Relaxed structures from a DFT study of an O vacancy near the interface of amorphous HfO2 on amorphous InGaZnO4

They can include metastable forms and reference structures, such as a clean host or a free molecule. Learned potentials proposed many of the starting structures, and made any amorphous part.

A reaction's end (Ga20H2Hf40In20O159Zn20, charge +2), relaxed in r2SCAN:
261
Lattice="11 0 0 0 11 0 0 0 26.3517" pbc="T T T"
O 7.854 1.036 0.039
O 6.04 8.428 0.065
In 1.749 9.397 0.241
O 4.54 5.582 0.331
O 5.189 0.126 0.425
Ga 0.934 4.426 0.746
O 3.419 8.252 0.661
In 9.444 2.232 0.821
Zn 5.218 2.05 0.944
O 10.457 5.676 0.943
O 0.291 8.036 1.203
Zn 7.026 7.562 1.52
O 7.62 9.771 1.526
O 7.21 5.479 1.633
In 1.911 1.184 1.806
In 4.856 9.589 1.756
In 3.766 6.534 1.944
In 9.695 9.594 1.881
O 0.726 10.414 1.854
O 1.926 5.549 1.986
Zn 7.232 0.592 2.054
O 0.966 3.049 2.114
O 3.714 2.274 2.233
O 6.654 2.477 2.241
Ga 9.015 5.537 2.23
O 8.79 7.465 2.332
O 9.282 3.699 2.595
Ga 0.668 6.839 2.557
O 3.196 10.578 2.634
O 9.194 0.959 2.67
Zn 6.13 4.225 2.692
O 5.324 7.745 2.689
Zn 2.931 3.846 3
O 5.825 10.863 3.381
O 4.596 5.039 3.487
O 1.827 7.937 3.53
Ga 1.663 9.893 3.53
Zn 4.217 0.969 3.705
Zn 8.148 2.47 3.714
O 10.472 5.964 3.69
In 0.083 3.885 3.873
O 10.176 9.342 3.964
O 1.172 0.728 4.114
O 7.7 5.796 4.488
In 5.794 6.856 4.506
In 9.041 7.591 4.534
In 10.141 0.402 4.626
O 1.993 4.253 4.661
Ga 6.747 10.234 4.834
O 7.102 8.467 4.964
O 6.845 2.994 5.06
O 10.13 2.655 5.221
O 2.541 9.733 5.228
O 8.132 0.43 5.307
O 3.686 1.829 5.383
O 3.886 6.886 5.365
Ga 2.433 7.92 5.353
In 3.671 4.79 5.723
Ga 7.298 4.569 5.817
In 2.039 0.614 6.138
Zn 5.418 1.982 6.07
O 5.675 5.347 6.299
O 5.814 10.904 6.297
O 0.004 10.698 6.513
O 9.568 7.548 6.567
O 1.457 7.446 6.814
Zn 0.041 8.786 6.883
Ga 10.498 3.085 6.988
Ga 7.714 0.858 7.09
H 5.029 8.343 7.094
O 8.15 4.764 7.438
O 10.764 4.841 7.429
Ga 4.79 9.899 7.456
O 0.921 1.957 7.606
Zn 1.457 5.7 7.587
Zn 5.876 6.784 7.552
O 6.396 2.052 7.738
O 3.053 4.65 7.734
O 9.115 2.097 7.778
Ga 9.332 6.19 7.753
O 3.102 10.571 7.778
O 8.454 10.521 8.118
In 10.39 0.395 8.469
O 7.447 7.114 8.635
O 0.492 9.438 8.841
In 7.672 3.356 8.956
O 5.652 10.244 9.048
O 4.702 6.49 9.068
Zn 1.971 2.274 9.153
H 4.106 7.264 9.208
In 7.496 9.111 9.245
Ga 2.291 9.845 9.301
Zn 5.404 1.275 9.419
Ga 4.016 4.588 9.413
O 10.207 6.687 9.387
O 3.865 2.661 9.532
O 3.48 8.605 10.042
O 5.951 4.46 10.052
Ga 10.728 8.36 10.137
O 2.03 0.358 10.272
O 7.046 1.896 10.337
O 10.032 0.964 10.424
O 2.613 5.488 10.485
O 8.909 3.961 10.589
In 6.375 6.492 10.592
O 9.129 9.103 10.653
Ga 9.626 5.647 10.814
O 1.363 2.724 10.956
O 6.393 8.617 11.028
Ga 4.827 9.676 10.999
O 4.941 0.492 11.243
O 1.172 8.047 11.218
In 8.262 0.576 11.368
Ga 2.872 7.188 11.372
In 3.332 1.715 11.54
Zn 0.576 0.594 11.59
Zn 6.704 3.268 11.742
O 8.208 6.439 11.667
Ga 1.763 4.319 11.758
O 10.995 5.13 11.911
O 4.657 6.636 11.98
O 3.566 3.704 12.28
In 9.787 3.2 12.432
In 8.553 8.473 12.63
O 10.98 9.967 12.589
O 4.038 9.188 12.661
O 7.923 2.12 12.89
Ga 4.52 5.071 12.921
O 7.875 10.481 13.044
Ga 0.87 8.437 13.074
O 10.776 1.595 13.206
O 6.263 4.472 13.194
O 2.122 6.744 13.233
O 2.556 0.896 13.292
O 10.335 7.436 13.422
Zn 5.473 8.137 13.398
O 1.243 3.924 13.621
Zn 7.774 5.794 13.759
O 7.191 7.616 13.879
O 9.402 4.58 13.997
Zn 10.214 10.823 14.037
Hf 0.196 5.693 14.108
Zn 3.298 10.249 14.097
Hf 1.451 2.096 14.469
Hf 7.378 0.966 14.64
O 4.274 5.487 14.73
O 1.787 8.826 14.699
O 5.638 2.241 15.083
Hf 3.019 7.152 15.201
O 4.713 8.236 15.257
Hf 5.692 4.22 15.431
O 8.911 10.878 15.432
O 0.642 0.303 15.509
O 8.421 2.366 15.719
O 7.356 5.217 15.719
O 1.634 5.736 15.711
O 6.05 10.819 15.715
O 2.888 2.584 15.842
O 0.105 2.77 15.925
O 10.199 6.001 15.901
O 3.313 10.703 15.99
Hf 9.203 4.253 16.213
Hf 4.514 1.214 16.523
Hf 9.985 1.161 16.59
Hf 5.871 9.01 16.734
Hf 1.323 9.747 16.712
O 7.563 8.061 16.907
O 2.441 7.865 17.077
O 10.83 8.262 17.12
O 5.391 4.28 17.347
Hf 0.626 6.413 17.404
Hf 1.781 3.323 17.482
O 10.918 4.34 17.625
O 10.507 10.612 17.832
O 5.12 7.396 17.86
O 5.869 1.465 18.014
O 8.342 4.613 17.981
Hf 6.796 6.104 18.123
Hf 9.073 8.768 18.13
O 9.357 2.007 18.308
O 3.48 2.252 18.253
O 2.288 10.283 18.327
O 2.144 5.148 18.491
O 5.131 9.924 18.469
O 8.001 10.423 18.563
O 1.031 1.987 18.683
Hf 3.587 8.499 18.967
Hf 5.241 3.207 19.129
O 8.161 7.185 19.17
Hf 9.882 3.812 19.31
O 10.64 6.12 19.297
Hf 9.701 0.451 19.648
O 1.709 7.778 19.648
Hf 6.347 0.261 19.721
Hf 2.577 0.843 19.681
O 5.889 5.293 19.682
O 10.018 8.895 19.977
O 6.87 2.498 20.136
Hf 1.45 5.775 20.337
O 4.582 1.279 20.356
O 0.536 0.169 20.613
O 8.696 4.805 20.555
O 4.312 7.606 20.611
O 3.017 9.923 20.59
O 4.168 3.849 20.737
O 0.487 4.049 20.718
O 9.713 2.237 20.776
O 8.144 0.191 20.922
Hf 9.32 6.732 20.881
Hf 0.841 9.119 21.019
O 2.291 2.004 21.377
O 6.012 9.94 21.419
Hf 4.743 5.728 21.534
Hf 7.576 3.539 21.7
O 0.229 7.031 21.728
O 7.941 7.854 21.82
Hf 0.41 2.268 21.873
O 2.606 5.948 21.96
O 6.585 5.225 22.249
Hf 4.211 9.247 22.21
Hf 4.154 2.35 22.268
Hf 7.931 9.796 22.379
O 2.114 8.695 22.599
O 10.102 9.563 22.578
O 4.034 0.248 22.809
O 6.19 2.417 22.834
O 9.057 5.705 22.867
O 5.107 7.421 23.05
O 4.213 4.302 23.143
O 8.716 2.96 23.276
Hf 1.582 6.956 23.421
O 0.627 0.847 23.457
O 0.418 3.434 23.529
Hf 7.358 6.737 23.522
O 8.542 0.13 24.011
O 7.313 8.758 24.107
O 3.287 2.18 24.274
Hf 9.726 4.47 24.366
Hf 10.428 10.442 24.364
O 6.142 0.293 24.512
Hf 7.308 2.005 24.548
O 3.99 9.29 24.49
O 0.169 6.05 24.635
O 3.012 6.322 24.69
Hf 4.147 0.271 24.822
O 5.993 5.882 24.8
O 0.649 8.671 24.915
Hf 1.2 2.118 24.999
Hf 4.015 4.294 25.094
Hf 4.648 7.428 25.174
O 8.584 6.353 25.273
O 5.607 3.04 25.648
O 8.281 3.592 25.656
Hf 7.298 10.036 25.756
O 10.788 0.881 25.925
Hf 10.234 7.308 25.904
O 9.338 9.273 25.938
O 10.792 3.41 25.982
O 2.292 3.708 26.032
O 2.39 0.445 26.085
Zn 6.872 4.86 26.184

A reaction's end (Ga20H2Hf40In20O159Zn20, charge +2), relaxed in r2SCAN:
261
Lattice="11 0 0 0 11 0 0 0 26.3517" pbc="T T T"
O 7.854 1.027 0.053
O 6.041 8.425 0.098
In 1.774 9.37 0.209
O 4.55 5.564 0.383
O 5.165 0.137 0.474
Ga 0.937 4.393 0.73
O 3.44 8.254 0.696
In 9.457 2.223 0.816
Zn 5.226 2.071 0.963
O 10.466 5.642 0.951
O 0.369 7.983 1.225
O 7.634 9.766 1.546
Zn 7.047 7.58 1.56
O 7.215 5.485 1.703
In 4.84 9.595 1.792
In 9.718 9.604 1.839
O 0.766 10.36 1.848
In 1.927 1.123 1.884
O 1.97 5.489 1.945
Zn 7.235 0.614 2.012
In 3.787 6.561 1.987
O 0.976 3.01 2.1
O 6.659 2.511 2.25
Ga 9.038 5.536 2.242
O 3.724 2.245 2.262
O 8.841 7.479 2.326
O 9.227 0.934 2.64
O 9.309 3.696 2.611
Ga 0.753 6.785 2.569
O 5.354 7.764 2.748
O 3.183 10.473 2.842
Zn 2.939 3.858 2.921
Zn 6.182 4.242 2.86
O 5.865 10.919 3.36
O 4.605 5.134 3.597
O 2.046 7.74 3.577
Ga 1.513 9.762 3.58
Zn 4.241 0.973 3.721
Zn 8.172 2.458 3.703
O 10.522 5.96 3.691
In 0.128 3.88 3.859
O 10.361 9.347 3.906
O 1.192 0.74 4.09
O 7.765 5.877 4.526
In 9.135 7.624 4.515
In 10.155 0.439 4.598
O 2.057 4.269 4.598
In 5.889 6.919 4.569
H 4.242 9.62 4.627
Ga 6.825 10.299 4.782
O 7.222 8.553 4.923
O 6.865 3.164 4.967
H 4.572 9.203 5.147
O 8.143 0.571 5.239
O 10.195 2.661 5.217
O 3.747 1.731 5.434
O 1.942 9.53 5.414
Ga 2.451 7.766 5.479
In 3.724 4.78 5.678
O 4.139 7.117 5.802
Ga 7.38 4.67 5.877
Zn 5.482 2.176 6
In 1.956 0.66 6.097
O 5.709 5.279 6.339
O 5.939 10.965 6.285
O 9.766 7.577 6.504
O 10.896 10.793 6.508
Zn 0.272 8.845 6.792
Ga 10.597 3.045 6.982
O 1.552 7.247 6.981
Ga 7.756 0.941 7.068
O 0.054 4.754 7.405
O 8.362 4.864 7.413
Zn 5.315 6.784 7.547
O 0.986 1.931 7.617
O 3.216 4.434 7.631
Ga 9.775 6.1 7.553
Ga 4.795 10.486 7.554
O 6.448 2.169 7.669
O 3.038 10.623 7.68
O 9.162 2.145 7.773
Zn 1.712 5.61 8.055
O 8.435 10.57 8.075
In 10.368 0.374 8.479
O 6.902 7.349 8.489
O 0.565 9.463 8.793
In 7.747 3.447 8.915
O 5.701 10.451 9.066
Zn 1.969 2.274 9.198
O 4.387 6.428 9.185
In 7.495 9.16 9.203
Ga 4.133 4.505 9.308
O 10.198 6.656 9.313
Ga 2.31 9.945 9.309
Zn 5.465 1.429 9.538
O 3.89 2.639 9.573
O 6.037 4.478 9.959
O 3.617 8.879 9.992
O 2.32 5.382 10.098
Ga 10.828 8.306 10.068
O 2.092 0.448 10.27
O 7.145 1.96 10.289
O 10.068 0.927 10.421
In 6.243 6.613 10.442
O 9.21 9.034 10.548
O 8.919 3.95 10.622
Ga 3.092 7.115 10.55
Ga 9.562 5.67 10.772
O 1.309 2.738 10.973
O 1.352 7.922 11.042
O 6.442 8.765 11.038
Ga 4.87 9.81 11.138
O 5.003 0.637 11.345
In 8.284 0.637 11.371
O 8.097 6.463 11.519
Zn 0.618 0.602 11.594
In 3.345 1.83 11.607
Zn 6.809 3.382 11.704
Ga 1.657 4.405 11.654
O 4.506 6.713 11.815
O 10.938 5.193 11.889
O 3.465 3.922 12.115
In 9.844 3.218 12.469
In 8.53 8.431 12.508
O 0.208 9.924 12.545
O 4.181 9.357 12.797
O 7.911 2.152 12.89
Ga 4.455 5.219 12.864
Ga 1.008 8.316 12.956
O 8.018 10.475 13.016
O 6.177 4.53 13.135
O 10.738 1.532 13.207
O 2.579 0.974 13.322
O 10.338 7.461 13.321
O 1.97 6.684 13.41
Zn 5.501 8.245 13.518
O 1.124 3.901 13.58
Zn 7.73 5.785 13.731
O 7.197 7.607 13.828
O 9.342 4.603 13.984
Zn 10.23 10.688 13.963
Hf 0.183 5.722 14.12
Zn 3.247 10.3 14.161
Hf 1.391 2.104 14.478
Hf 7.389 0.969 14.624
O 4.239 5.522 14.687
O 1.81 8.846 14.722
O 5.627 2.258 15.057
Hf 2.961 7.134 15.242
O 4.688 8.209 15.332
Hf 5.642 4.237 15.394
O 8.929 10.87 15.39
O 0.634 0.304 15.517
O 8.397 2.352 15.724
O 7.315 5.207 15.701
O 6.056 10.827 15.715
O 2.851 2.609 15.834
O 1.626 5.661 15.802
O 0.051 2.782 15.925
O 10.176 6.011 15.907
O 3.316 10.729 16.056
Hf 9.174 4.257 16.201
Hf 4.506 1.254 16.515
Hf 9.967 1.145 16.572
Hf 1.298 9.734 16.715
Hf 5.832 9.037 16.774
O 7.516 8.059 16.924
O 2.393 7.849 17.121
O 10.797 8.258 17.13
O 5.344 4.269 17.321
Hf 0.596 6.408 17.432
Hf 1.76 3.347 17.479
O 10.886 4.34 17.637
O 10.47 10.605 17.836
O 5.091 7.405 17.909
O 5.847 1.464 18.023
O 8.31 4.613 17.973
Hf 6.763 6.112 18.119
Hf 9.043 8.761 18.137
O 9.335 1.999 18.305
O 3.461 2.261 18.251
O 2.241 10.258 18.355
O 2.121 5.137 18.536
O 5.099 9.925 18.52
O 7.965 10.414 18.574
O 1.018 1.992 18.68
Hf 3.55 8.492 18.995
Hf 5.218 3.211 19.124
O 8.134 7.175 19.178
Hf 9.846 3.804 19.308
O 10.616 6.106 19.322
Hf 9.668 0.452 19.642
Hf 6.316 0.257 19.737
Hf 2.549 0.842 19.67
O 5.859 5.287 19.677
O 1.683 7.762 19.689
O 9.993 8.871 19.988
O 6.843 2.493 20.148
O 4.554 1.273 20.364
Hf 1.421 5.756 20.366
O 0.498 0.171 20.62
O 8.663 4.798 20.561
O 4.288 7.603 20.647
O 2.986 9.921 20.617
O 0.453 4.03 20.735
O 9.673 2.234 20.784
O 4.155 3.84 20.75
O 8.123 0.176 20.934
Hf 9.297 6.724 20.886
Hf 0.813 9.115 21.036
O 2.27 1.989 21.385
O 5.995 9.931 21.447
Hf 4.727 5.715 21.541
Hf 7.563 3.522 21.709
O 0.203 7.015 21.76
O 7.92 7.837 21.842
Hf 0.384 2.247 21.871
O 2.591 5.929 21.984
Hf 4.188 9.236 22.224
Hf 4.134 2.334 22.273
O 6.566 5.212 22.261
Hf 7.912 9.783 22.388
O 2.094 8.682 22.619
O 10.09 9.547 22.584
O 4.027 0.234 22.831
O 6.173 2.399 22.852
O 9.036 5.679 22.884
O 5.098 7.416 23.083
O 4.2 4.289 23.159
O 8.696 2.94 23.296
Hf 1.574 6.941 23.434
O 0.624 0.82 23.467
O 0.4 3.402 23.538
Hf 7.347 6.716 23.543
O 8.531 0.103 24.033
O 7.311 8.739 24.133
O 3.276 2.157 24.284
Hf 9.713 4.451 24.374
Hf 10.422 10.422 24.366
O 3.959 9.283 24.53
O 6.134 0.276 24.551
Hf 7.288 2.003 24.565
O 0.167 6.023 24.654
O 3.011 6.32 24.726
Hf 4.142 0.267 24.843
O 5.986 5.863 24.832
O 0.64 8.644 24.924
Hf 1.199 2.091 25.004
Hf 4.016 4.298 25.108
Hf 4.65 7.425 25.197
O 8.587 6.347 25.297
O 5.599 3.029 25.657
O 8.266 3.591 25.679
Hf 7.303 10.013 25.769
O 10.787 0.85 25.934
Hf 10.246 7.274 25.933
O 10.788 3.384 25.979
O 2.294 3.69 26.02
O 9.352 9.251 25.968
O 2.4 0.43 26.131
Zn 6.853 4.856 26.251

A reaction's end (Ga20H2Hf40In20O159Zn20, charge +2), relaxed in HSE06:
261
Lattice="11 0 0 0 11 0 0 0 26.3517" pbc="T T T"
O 7.812 1.057 0.05
O 6.009 8.453 0.083
In 1.732 9.448 0.222
O 5.17 0.085 0.44
O 3.412 8.284 0.617
Ga 0.87 4.45 0.691
In 9.405 2.227 0.82
O 4.572 4.957 0.764
Zn 5.156 2.002 0.949
O 10.434 5.731 0.976
O 0.283 8.081 1.176
O 7.648 9.778 1.528
Zn 7.067 7.705 1.59
O 7.237 5.616 1.688
In 3.771 6.552 1.799
In 4.777 9.608 1.809
O 0.701 10.455 1.832
In 1.891 1.2 1.866
O 1.935 5.588 1.86
In 9.7 9.611 1.887
Zn 7.207 0.616 2.056
O 0.954 3.086 2.071
O 6.553 2.541 2.227
Zn 5.83 4.318 2.237
O 3.669 2.281 2.256
Ga 9.003 5.584 2.356
O 8.845 7.537 2.422
Ga 0.647 6.817 2.479
O 9.286 3.729 2.576
O 5.287 7.722 2.644
O 9.127 1.004 2.696
O 3.139 10.571 2.744
Zn 2.883 3.96 2.827
O 1.869 7.889 3.415
O 5.832 10.878 3.359
Ga 1.484 9.901 3.544
Zn 8.009 2.65 3.61
O 4.585 5.079 3.608
Zn 4.232 1.016 3.708
O 10.518 5.959 3.686
In 0.1 3.869 3.871
O 10.317 9.411 3.952
O 1.144 0.811 4.124
In 5.902 6.731 4.39
O 7.837 5.783 4.512
O 2.015 4.336 4.569
In 9.1 7.644 4.582
In 10.084 0.477 4.651
Ga 6.706 10.19 4.842
O 7.129 8.437 4.861
O 6.92 2.996 5.147
O 10.171 2.646 5.229
Ga 2.339 7.854 5.204
O 4.111 7.418 5.321
O 2.17 9.67 5.273
O 8.099 0.329 5.409
O 3.79 2.019 5.389
In 3.835 4.238 5.571
Ga 7.333 4.603 5.859
In 1.999 0.614 6.131
Zn 5.583 1.828 6.066
H 4.388 7.861 6.141
O 5.551 10.812 6.123
O 5.666 5.408 6.208
O 10.956 10.741 6.548
O 9.667 7.539 6.576
O 1.51 7.311 6.7
Zn 0.176 8.794 6.864
Ga 10.587 3.014 6.986
Ga 7.896 0.855 7.186
O 10.911 4.775 7.317
H 4.971 8.336 7.332
Zn 1.664 5.543 7.385
O 3.237 4.507 7.539
O 8.233 4.778 7.458
Ga 4.802 9.931 7.537
O 1.029 1.952 7.582
O 6.515 1.974 7.744
Ga 9.567 6.082 7.666
Zn 5.699 6.615 7.721
O 3.102 10.62 7.719
O 9.228 2.083 7.844
O 8.541 10.473 8.184
In 10.46 0.311 8.542
O 7.268 7.132 8.698
O 0.593 9.36 8.824
In 7.74 3.357 8.993
O 5.792 10.326 8.998
Zn 1.998 2.23 9.199
O 4.53 6.366 9.223
Ga 4.056 4.509 9.327
In 7.547 9.073 9.285
Ga 2.346 9.918 9.278
Zn 5.478 1.281 9.446
O 10.217 6.584 9.364
O 3.913 2.635 9.528
O 6.084 4.398 10.048
O 3.614 8.814 9.994
Ga 10.872 8.223 10.125
O 2.052 0.403 10.24
O 7.132 1.87 10.344
O 2.502 5.308 10.278
O 10.103 0.861 10.461
O 8.994 3.877 10.629
In 6.328 6.494 10.579
Ga 3.155 7.058 10.598
O 9.262 8.945 10.632
Ga 9.613 5.597 10.821
O 1.378 2.688 10.996
O 1.387 7.843 11.1
O 6.453 8.669 11.07
Ga 4.892 9.727 11.114
O 4.959 0.551 11.247
In 8.325 0.61 11.406
Zn 0.654 0.557 11.639
In 3.366 1.77 11.572
O 8.17 6.362 11.645
Zn 6.746 3.294 11.743
Ga 1.726 4.329 11.725
O 10.988 5.122 11.934
O 4.563 6.656 11.889
O 3.516 3.776 12.27
In 9.837 3.19 12.51
In 8.594 8.388 12.574
O 0.256 9.888 12.604
O 4.217 9.323 12.791
O 7.918 2.116 12.925
Ga 4.464 5.148 12.909
Ga 1.041 8.273 12.988
O 8.095 10.449 13.049
O 10.753 1.525 13.239
O 6.198 4.49 13.193
O 2.585 0.923 13.297
O 10.385 7.417 13.36
O 2.005 6.646 13.474
Zn 5.523 8.193 13.515
O 1.175 3.871 13.625
Zn 7.762 5.761 13.736
O 7.233 7.596 13.86
O 9.385 4.565 14.027
Zn 10.243 10.676 13.983
Hf 0.223 5.677 14.147
Zn 3.262 10.258 14.145
Hf 1.435 2.064 14.477
Hf 7.43 0.954 14.667
O 4.264 5.488 14.73
O 1.836 8.806 14.759
O 5.667 2.241 15.102
Hf 2.987 7.091 15.283
O 4.705 8.178 15.34
Hf 5.682 4.221 15.412
O 8.961 10.873 15.439
O 0.657 0.284 15.542
O 8.448 2.348 15.747
O 7.348 5.194 15.715
O 6.076 10.812 15.73
O 2.885 2.579 15.835
O 1.654 5.615 15.861
O 10.208 6 15.923
O 0.124 2.773 15.952
O 3.34 10.7 16.047
Hf 9.184 4.262 16.221
Hf 4.511 1.232 16.516
Hf 10.015 1.153 16.601
Hf 1.314 9.707 16.712
Hf 5.828 9.026 16.776
O 7.514 8.057 16.958
O 2.398 7.83 17.152
O 10.802 8.253 17.157
O 5.387 4.309 17.351
Hf 1.759 3.355 17.453
Hf 0.596 6.396 17.455
O 10.878 4.335 17.66
O 5.089 7.409 17.927
O 10.454 10.597 17.869
O 5.84 1.473 18.029
O 8.316 4.634 17.998
Hf 6.761 6.115 18.148
O 3.462 2.283 18.239
Hf 9.045 8.766 18.152
O 9.345 2.009 18.318
O 2.252 10.251 18.35
O 5.088 9.93 18.517
O 1.03 1.975 18.64
O 2.098 5.14 18.565
O 7.959 10.413 18.606
Hf 3.538 8.495 18.993
Hf 5.204 3.22 19.117
O 8.133 7.186 19.205
Hf 9.829 3.825 19.327
O 10.611 6.103 19.353
Hf 9.638 0.462 19.649
Hf 2.532 0.861 19.64
Hf 6.299 0.271 19.729
O 5.869 5.293 19.719
O 1.672 7.767 19.714
O 9.983 8.845 20.016
O 6.827 2.512 20.137
O 4.535 1.305 20.346
Hf 1.403 5.758 20.388
O 0.467 0.177 20.627
O 8.659 4.822 20.598
O 4.256 7.614 20.648
O 2.95 9.945 20.622
O 4.121 3.881 20.734
O 0.439 4.029 20.745
O 9.659 2.241 20.782
Hf 9.29 6.76 20.905
O 8.094 0.191 20.95
Hf 0.799 9.114 21.047
O 2.245 2.006 21.346
O 5.967 9.955 21.436
Hf 4.698 5.737 21.534
Hf 7.51 3.554 21.697
O 0.202 7.025 21.794
Hf 0.364 2.233 21.853
O 7.89 7.854 21.874
O 2.575 5.931 22.022
Hf 4.091 2.386 22.24
Hf 4.154 9.322 22.196
O 6.521 5.245 22.307
Hf 7.872 9.812 22.405
O 2.084 8.68 22.629
O 10.043 9.556 22.602
O 4.016 0.321 22.81
O 6.133 2.422 22.816
O 8.993 5.73 22.909
O 5.07 7.47 23.05
O 4.197 4.325 23.172
O 8.64 2.966 23.269
O 0.584 0.844 23.464
O 0.329 3.41 23.522
Hf 7.288 6.744 23.53
Hf 1.589 6.946 23.464
O 8.501 0.114 24.032
O 7.212 8.751 24.133
O 3.163 2.217 24.218
Hf 9.68 4.445 24.33
Hf 10.388 10.444 24.367
O 6.129 0.255 24.495
Hf 7.222 2.012 24.543
O 3.935 9.422 24.455
O 0.142 6.046 24.647
Hf 4.148 0.418 24.82
O 3.058 6.392 24.847
O 0.633 8.686 24.93
Hf 1.142 2.134 24.991
O 5.848 5.924 24.954
Hf 4.024 4.272 25.123
Hf 4.643 7.641 25.072
O 8.53 6.389 25.297
O 5.426 2.763 25.521
O 8.174 3.623 25.624
Hf 7.269 10.048 25.766
O 10.746 0.889 25.929
O 2.206 3.767 25.939
Hf 10.221 7.328 25.901
O 9.307 9.261 25.922
O 10.699 3.424 25.981
O 2.384 0.487 26.116
Zn 7.105 5.138 26.184
